Relaxed structures: R-3m Tl2O(0001) on P42/mnm TiO2(100)

5 cells of Tl2O(0001) on 4 of TiO2(100), with [10-10] along [001]; the film is strained by +4.5% and −2.8% in the plane and −0.5% along its normal. The learned potential PET-MAD placed the film on the substrate, for up to three pairs of terminations. DFT then relaxed up to 6 Å on each side of the interface, with the rest of the substrate held and the rest of the film rigid, and the same atoms of each slab alone.

The interface (84 O, 32 Ti and 40 Tl atoms), relaxed in r2SCAN+rVV10:
156
Lattice="-5.9148 0 0 -2.9574 -9.175 0 0 0 56" pbc="T T F"
O -5.917 -7.46 6.639
O -2.959 -7.46 6.639
O -5.917 -2.873 6.639
O -2.959 -2.873 6.639
Ti -7.397 -6.964 7.614
Ti -4.44 -6.964 7.614
Ti -4.44 -2.377 7.614
Ti -1.482 -2.377 7.614
O -5.912 -5.762 8.396
O -2.955 -5.762 8.396
O -5.912 -1.175 8.396
O -2.955 -1.175 8.396
O -7.393 -8.17 8.982
O -4.435 -8.17 8.982
O -4.435 -3.583 8.982
O -1.478 -3.583 8.982
Ti -5.925 -4.62 9.856
Ti -2.967 -4.62 9.856
Ti -5.925 -0.033 9.856
Ti -2.967 -0.033 9.856
O -7.394 -5.435 10.751
O -4.437 -5.435 10.751
O -4.437 -0.848 10.751
O -1.479 -0.848 10.751
O -5.914 -7.725 11.264
O -2.957 -7.725 11.264
O -5.914 -3.138 11.264
O -2.957 -3.138 11.264
Ti -7.393 -6.881 12.169
Ti -4.436 -6.881 12.169
Ti -4.436 -2.294 12.169
Ti -1.479 -2.294 12.169
O -5.915 -5.983 13.067
O -2.957 -5.983 13.067
O -5.915 -1.396 13.067
O -2.957 -1.396 13.067
O -7.393 -8.277 13.565
O -4.436 -8.277 13.565
O -4.436 -3.689 13.565
O -1.479 -3.689 13.565
Ti -5.915 -4.588 14.463
Ti -2.957 -4.588 14.463
Ti -2.957 0 14.463
Ti 0 0 14.463
O -7.394 -5.485 15.361
O -4.436 -5.485 15.361
O -4.436 -0.898 15.361
O -1.479 -0.898 15.361
O -5.915 -7.779 15.859
O -2.957 -7.779 15.859
O -5.915 -3.192 15.859
O -2.957 -3.192 15.859
Ti -7.393 -6.881 16.757
Ti -4.436 -6.881 16.757
Ti -4.436 -2.294 16.757
Ti -1.479 -2.294 16.757
O -5.915 -5.983 17.655
O -2.957 -5.983 17.655
O -5.915 -1.396 17.655
O -2.957 -1.396 17.655
O -7.393 -8.277 18.152
O -4.436 -8.277 18.152
O -4.436 -3.689 18.152
O -1.479 -3.689 18.152
Ti -5.915 -4.588 19.05
Ti -2.957 -4.588 19.05
Ti -2.957 0 19.05
Ti 0 0 19.05
O -7.393 -5.445 19.954
O -4.436 -5.446 19.954
O -4.436 -0.858 19.955
O -1.478 -0.858 19.954
O -5.914 -7.741 20.477
O -2.956 -7.739 20.476
O -5.913 -3.153 20.479
O -2.957 -3.152 20.477
Ti -7.392 -6.903 21.361
Ti -4.434 -6.904 21.36
Ti -4.433 -2.316 21.361
Ti -1.474 -2.316 21.362
O -5.914 -5.867 22.226
O -2.956 -5.868 22.233
O -5.914 -1.281 22.238
O -2.956 -1.28 22.226
O -7.393 -8.062 22.826
O -4.434 -8.063 22.823
O -4.429 -3.475 22.827
O -1.483 -3.475 22.825
Ti -5.912 -4.656 23.595
Ti -2.956 -4.664 23.607
Ti -5.913 -0.071 23.613
Ti -2.956 -0.07 23.589
O -7.383 -5.181 24.58
O -4.441 -5.186 24.578
O -4.428 -0.593 24.579
O -1.483 -0.588 24.584
Tl -5.816 -2.401 27.34
Tl -2.854 -7.887 27.35
Tl -5.837 -6.083 27.369
Tl -2.875 -4.204 27.401
Tl -2.893 -0.566 27.428
O -0.847 -0.564 28.836
O -6.854 -7.896 28.948
O -3.824 -6.065 28.855
O -6.806 -4.231 28.88
O -3.883 -2.401 28.947
Tl -4.816 -7.896 30.357
Tl -7.791 -6.063 30.379
Tl -4.837 -4.238 30.372
Tl -1.855 -2.399 30.369
Tl -4.848 -0.562 30.391
Tl -6.867 -7.889 33.684
Tl -3.91 -6.054 33.684
Tl -6.867 -4.22 33.684
Tl -3.91 -2.385 33.684
Tl -0.953 -0.55 33.684
O -4.899 -7.885 35.19
O -7.856 -6.05 35.19
O -4.899 -4.215 35.19
O -1.941 -2.38 35.19
O -4.899 -0.545 35.19
Tl -2.926 -7.887 36.689
Tl -5.883 -6.052 36.689
Tl -2.926 -4.217 36.689
Tl -5.883 -2.382 36.689
Tl -2.926 -0.547 36.689
Tl -6.847 -7.89 40.025
Tl -3.89 -6.055 40.025
Tl -6.847 -4.22 40.025
Tl -3.89 -2.385 40.025
Tl -0.932 -0.55 40.025
O -4.872 -7.886 41.525
O -7.829 -6.051 41.525
O -4.872 -4.216 41.525
O -1.915 -2.381 41.525
O -4.872 -0.546 41.525
Tl -2.906 -7.888 43.03
Tl -5.863 -6.053 43.03
Tl -2.906 -4.218 43.03
Tl -5.863 -2.383 43.03
Tl -2.906 -0.548 43.03
Tl -4.888 -7.889 46.363
Tl -7.845 -6.054 46.363
Tl -4.888 -4.219 46.363
Tl -1.93 -2.384 46.363
Tl -4.888 -0.549 46.363
O -2.921 -7.891 47.867
O -5.878 -6.056 47.867
O -2.921 -4.221 47.867
O -5.878 -2.386 47.867
O -2.921 -0.551 47.867
Tl -6.868 -7.889 49.368
Tl -3.911 -6.054 49.368
Tl -6.868 -4.22 49.368
Tl -3.911 -2.385 49.368
Tl -0.953 -0.549 49.368

The strained slab of R-3m Tl2O(0001) alone (20 O and 40 Tl atoms), relaxed in r2SCAN+rVV10:
60
Lattice="-5.9148 0 0 -2.9574 -9.175 0 0 0 35.84" pbc="T T F"
Tl -2.845 -7.896 6.909
Tl -5.803 -6.062 6.91
Tl -2.846 -4.226 6.91
Tl -5.802 -2.392 6.911
Tl -2.845 -0.556 6.911
O -6.803 -7.897 8.413
O -3.844 -6.062 8.412
O -6.802 -4.227 8.411
O -3.844 -2.391 8.412
O -0.886 -0.557 8.412
Tl -4.827 -7.9 9.915
Tl -7.784 -6.064 9.917
Tl -4.827 -4.229 9.916
Tl -1.869 -2.395 9.916
Tl -4.826 -0.56 9.917
Tl -6.807 -7.899 13.246
Tl -3.85 -6.064 13.246
Tl -6.807 -4.229 13.246
Tl -3.85 -2.394 13.246
Tl -0.892 -0.559 13.246
O -4.838 -7.895 14.752
O -7.796 -6.06 14.752
O -4.838 -4.225 14.752
O -1.881 -2.39 14.752
O -4.838 -0.555 14.752
Tl -2.865 -7.897 16.251
Tl -5.823 -6.062 16.251
Tl -2.865 -4.227 16.251
Tl -5.823 -2.392 16.251
Tl -2.865 -0.557 16.251
Tl -6.787 -7.9 19.587
Tl -3.83 -6.065 19.587
Tl -6.787 -4.23 19.587
Tl -3.83 -2.395 19.587
Tl -0.872 -0.56 19.587
O -4.812 -7.896 21.087
O -7.769 -6.061 21.087
O -4.812 -4.226 21.087
O -1.854 -2.391 21.087
O -4.812 -0.556 21.087
Tl -2.846 -7.898 22.592
Tl -5.803 -6.063 22.592
Tl -2.846 -4.228 22.592
Tl -5.803 -2.393 22.592
Tl -2.846 -0.558 22.592
Tl -4.827 -7.898 25.925
Tl -7.785 -6.064 25.925
Tl -4.827 -4.229 25.925
Tl -1.87 -2.393 25.925
Tl -4.827 -0.558 25.925
O -2.86 -7.901 27.429
O -5.818 -6.066 27.429
O -2.86 -4.231 27.429
O -5.818 -2.396 27.429
O -2.86 -0.561 27.429
Tl -6.808 -7.899 28.931
Tl -3.851 -6.064 28.931
Tl -6.808 -4.229 28.931
Tl -3.851 -2.394 28.931
Tl -0.893 -0.559 28.931

The interface (84 O, 32 Ti and 40 Tl atoms), relaxed in r2SCAN+rVV10:
156
Lattice="-5.9148 0 0 -2.9574 -9.175 0 0 0 56" pbc="T T F"
O -5.917 -7.46 6.567
O -2.959 -7.46 6.567
O -5.917 -2.873 6.567
O -2.959 -2.873 6.567
Ti -7.397 -6.964 7.542
Ti -4.44 -6.964 7.542
Ti -4.44 -2.377 7.542
Ti -1.482 -2.377 7.542
O -5.912 -5.762 8.323
O -2.955 -5.762 8.323
O -5.912 -1.175 8.323
O -2.955 -1.175 8.323
O -7.393 -8.17 8.91
O -4.435 -8.17 8.91
O -4.435 -3.583 8.91
O -1.478 -3.583 8.91
Ti -5.925 -4.62 9.783
Ti -2.967 -4.62 9.783
Ti -5.925 -0.033 9.783
Ti -2.967 -0.033 9.783
O -7.394 -5.435 10.678
O -4.437 -5.435 10.678
O -4.437 -0.848 10.678
O -1.479 -0.848 10.678
O -5.914 -7.725 11.192
O -2.957 -7.725 11.192
O -5.914 -3.138 11.192
O -2.957 -3.138 11.192
Ti -7.393 -6.881 12.097
Ti -4.436 -6.881 12.097
Ti -4.436 -2.294 12.097
Ti -1.479 -2.294 12.097
O -5.915 -5.983 12.995
O -2.957 -5.983 12.995
O -5.915 -1.396 12.995
O -2.957 -1.396 12.995
O -7.393 -8.277 13.493
O -4.436 -8.277 13.493
O -4.436 -3.689 13.493
O -1.479 -3.689 13.493
Ti -5.915 -4.588 14.39
Ti -2.957 -4.588 14.39
Ti -2.957 0 14.39
Ti 0 0 14.39
O -7.394 -5.485 15.288
O -4.436 -5.485 15.288
O -4.436 -0.898 15.288
O -1.479 -0.898 15.288
O -5.915 -7.779 15.786
O -2.957 -7.779 15.786
O -5.915 -3.192 15.786
O -2.957 -3.192 15.786
Ti -7.393 -6.881 16.684
Ti -4.436 -6.881 16.684
Ti -4.436 -2.294 16.684
Ti -1.479 -2.294 16.684
O -5.915 -5.983 17.582
O -2.957 -5.983 17.582
O -5.915 -1.396 17.582
O -2.957 -1.396 17.582
O -7.393 -8.277 18.08
O -4.436 -8.277 18.08
O -4.436 -3.689 18.08
O -1.479 -3.689 18.08
Ti -5.915 -4.588 18.978
Ti -2.957 -4.588 18.978
Ti -2.957 0 18.978
Ti 0 0 18.978
O -7.394 -5.445 19.883
O -4.435 -5.446 19.882
O -4.436 -0.858 19.882
O -1.479 -0.858 19.882
O -5.915 -7.74 20.404
O -2.956 -7.741 20.406
O -5.914 -3.154 20.405
O -2.957 -3.152 20.404
Ti -7.393 -6.903 21.289
Ti -4.433 -6.904 21.289
Ti -4.434 -2.315 21.288
Ti -1.476 -2.316 21.287
O -5.914 -5.868 22.154
O -2.958 -5.869 22.167
O -5.915 -1.28 22.155
O -2.957 -1.281 22.162
O -7.388 -8.062 22.756
O -4.441 -8.063 22.752
O -4.435 -3.475 22.752
O -1.479 -3.474 22.754
Ti -5.914 -4.657 23.516
Ti -2.957 -4.658 23.541
Ti -5.914 -0.068 23.523
Ti -2.957 -0.075 23.533
O -7.386 -5.18 24.507
O -4.442 -5.173 24.514
O -4.442 -0.598 24.507
O -1.471 -0.59 24.51
Tl -5.855 -8.824 27.327
Tl -2.877 -7.022 27.26
Tl -2.873 -3.333 27.273
Tl -5.857 -1.531 27.289
Tl -5.874 -5.189 27.352
O -3.864 -8.861 28.801
O -3.821 -5.191 28.752
O -3.844 -1.513 28.78
O -6.861 -7.024 28.885
O -6.873 -3.347 28.881
Tl -7.815 -8.86 30.294
Tl -4.828 -7.02 30.288
Tl -1.914 -5.183 30.314
Tl -4.833 -3.342 30.274
Tl -1.895 -1.509 30.299
Tl -5.496 -8.866 33.63
Tl -2.538 -7.031 33.63
Tl -5.496 -5.196 33.63
Tl -2.538 -3.361 33.63
Tl -5.496 -1.526 33.63
O -3.521 -8.861 35.13
O -6.478 -7.026 35.13
O -3.521 -5.191 35.13
O -6.478 -3.356 35.13
O -3.521 -1.521 35.13
Tl -7.469 -8.864 36.636
Tl -4.512 -7.029 36.636
Tl -7.469 -5.194 36.636
Tl -4.512 -3.359 36.636
Tl -1.555 -1.524 36.636
Tl -3.544 -8.865 39.959
Tl -6.502 -7.03 39.959
Tl -3.544 -5.195 39.959
Tl -6.502 -3.36 39.959
Tl -3.544 -1.525 39.959
O -7.49 -8.861 41.465
O -4.533 -7.026 41.465
O -7.491 -5.191 41.465
O -4.533 -3.356 41.465
O -1.576 -1.521 41.465
Tl -5.517 -8.863 42.964
Tl -2.56 -7.027 42.964
Tl -5.517 -5.192 42.964
Tl -2.56 -3.357 42.964
Tl -5.517 -1.523 42.964
Tl -3.383 -8.868 46.383
Tl -6.34 -7.033 46.383
Tl -3.383 -5.198 46.383
Tl -6.34 -3.363 46.383
Tl -3.383 -1.528 46.383
O -7.33 -8.866 47.891
O -4.372 -7.031 47.891
O -7.33 -5.196 47.891
O -4.372 -3.361 47.891
O -1.415 -1.526 47.891
Tl -5.364 -8.867 49.389
Tl -2.407 -7.032 49.389
Tl -5.364 -5.197 49.389
Tl -2.407 -3.362 49.389
Tl -5.364 -1.527 49.389

The strained slab of R-3m Tl2O(0001) alone (20 O and 40 Tl atoms), relaxed in r2SCAN+rVV10:
60
Lattice="-5.9148 0 0 -2.9574 -9.175 0 0 0 35.84" pbc="T T F"
Tl -5.793 -8.854 6.851
Tl -2.836 -7.018 6.852
Tl -5.794 -5.184 6.851
Tl -2.836 -3.349 6.852
Tl -5.793 -1.513 6.851
O -3.823 -8.856 8.356
O -6.78 -7.021 8.356
O -3.824 -5.186 8.357
O -6.78 -3.351 8.356
O -3.824 -1.516 8.357
Tl -7.758 -8.854 9.85
Tl -4.801 -7.019 9.85
Tl -1.843 -5.184 9.849
Tl -4.801 -3.349 9.85
Tl -1.843 -1.514 9.849
Tl -5.521 -8.858 13.24
Tl -2.564 -7.023 13.24
Tl -5.521 -5.189 13.24
Tl -2.564 -3.353 13.24
Tl -5.521 -1.519 13.24
O -3.546 -8.854 14.74
O -6.504 -7.019 14.74
O -3.546 -5.184 14.74
O -6.504 -3.349 14.74
O -3.546 -1.514 14.74
Tl -7.495 -8.857 16.245
Tl -4.538 -7.021 16.245
Tl -7.495 -5.186 16.245
Tl -4.538 -3.352 16.245
Tl -1.58 -1.516 16.245
Tl -3.57 -8.858 19.568
Tl -6.527 -7.023 19.568
Tl -3.57 -5.188 19.568
Tl -6.527 -3.353 19.568
Tl -3.57 -1.518 19.568
O -7.516 -8.853 21.075
O -4.559 -7.018 21.075
O -7.516 -5.183 21.075
O -4.559 -3.348 21.075
O -1.601 -1.513 21.075
Tl -5.543 -8.855 22.574
Tl -2.586 -7.02 22.574
Tl -5.543 -5.185 22.574
Tl -2.586 -3.35 22.574
Tl -5.543 -1.515 22.574
Tl -3.409 -8.861 25.993
Tl -6.366 -7.026 25.993
Tl -3.409 -5.191 25.993
Tl -6.366 -3.356 25.993
Tl -3.409 -1.521 25.993
O -7.355 -8.859 27.5
O -4.398 -7.024 27.5
O -7.355 -5.189 27.5
O -4.398 -3.354 27.5
O -1.441 -1.519 27.5
Tl -5.39 -8.86 28.998
Tl -2.433 -7.025 28.998
Tl -5.39 -5.19 28.998
Tl -2.433 -3.355 28.998
Tl -5.39 -1.52 28.998
